Crystal record: Li3NbO4 (Imm2)

This crystal was built from Tl3NbO4 (Imm2; itself a constructed crystal) by replacing Tl by In, then replacing In by Li.

Method
PBEsol: plane-wave DFT (our DFT code), gave the structure
HSE06: hybrid DFT (our DFT code), at the PBEsol geometry
r2SCAN: meta-GGA DFT (our DFT code), relaxed for itself

Computing times, on virtual CPUs of a shared AMD EPYC server
Method | k-points | One run
PBEsol (our DFT code) | 9×9×9 | 99 s on 1 CPU
r2SCAN (our DFT code) | 9×9×9 | 76 s on 1 CPU
TASK (VASP) | 9×9×9 | not given
HSE06 (our DFT code) | 5×5×5 | 43 s on 2 CPUs
HSE06+BSE (VASP) | 5×5×5 | not given
One run is the wall time to compute the 8-atom cell from scratch, at fixed geometry with those k-points, plus any analysis of its bands, orbitals and charges, which differs between methods. The time of a method with +BSE in its name includes its semilocal bands and screening, but not the run whose gap it borrows.

An atom moved by 1.0 Å as the cell relaxed, so its bonds may not be those that it was built with. The cell's proportions changed by 42% as it relaxed. A machine-learned potential finds that this structure, once disturbed, distorts and gains at least 55 meV per atom.

Structure
The crystal is orthorhombic (Imm2). Its primitive cell in fractional coordinates:
a, b, c = 5.874, 5.874, 5.874 Å; α, β, γ = 121.19°, 108.69°, 99.31°
O 0.3338 0.568 0.2342
O 0.3338 0.0996 0.7658
O 0.3852 0.1073 0.2779
O 0.8294 0.1073 0.7221
Nb 0.4706 0.9706 0.5
Li 0.1139 0.1139 0
Li 0.5376 0.3436 0.1941
Li 0.1495 0.3436 0.8059

Nb has 4 O at 1.84 to 1.85 Å.

Properties
Property | PBEsol | HSE06 | r2SCAN
Band gap (eV) | 3.49 | 4.75 | 3.80
Formation energy (eV/atom) | −2.233 | n/a | −2.367
Volume per atom (Å³) | 18.77 | n/a | 18.85
Harmonic-mean electron mass (m_e) | 0.702 | n/a | 0.696
Highest TO phonon at Γ (cm⁻¹) | 874 | n/a | 887

In PBEsol the gap is direct; the valence edge is mainly O p. TASK in the program VASP disagrees on the band gap, giving 6.11 eV. The machine-learned potential SevenNet-l3i5 has no result, as it relaxes the parent to another structure. Excitons were added by the Bethe-Salpeter equation (HSE06+BSE, in VASP), on PBEsol bands moved rigidly to the gap of HSE06. In tests, such excitons' binding energies lay up to 35% above those of published calculations. The ions are held still. In a polar crystal their screening weakens the real binding, at times severalfold if it is well under 1 eV. The equation's k-mesh and limited bands can put its refractive index 5% off, or 10% near the absorption edge. HSE06's gap is often 1 to 3 eV too narrow in a wide-gap crystal, and about 1 eV in a thin film, which puts the excitons too low by as much, and an index up to 15% too high. In HSE06+BSE, the lowest direct exciton's binding energy is 1.37 eV, the lowest bright exciton's energy is 3.74 eV and the mean refractive index at 589 nm is 1.67. The binding energy counts from the smallest direct gap, and that exciton is dark or weak.

Stability
At 0 K, PBEsol finds it unstable, with imaginary vibration at the zone centre (down to 41i cm⁻¹).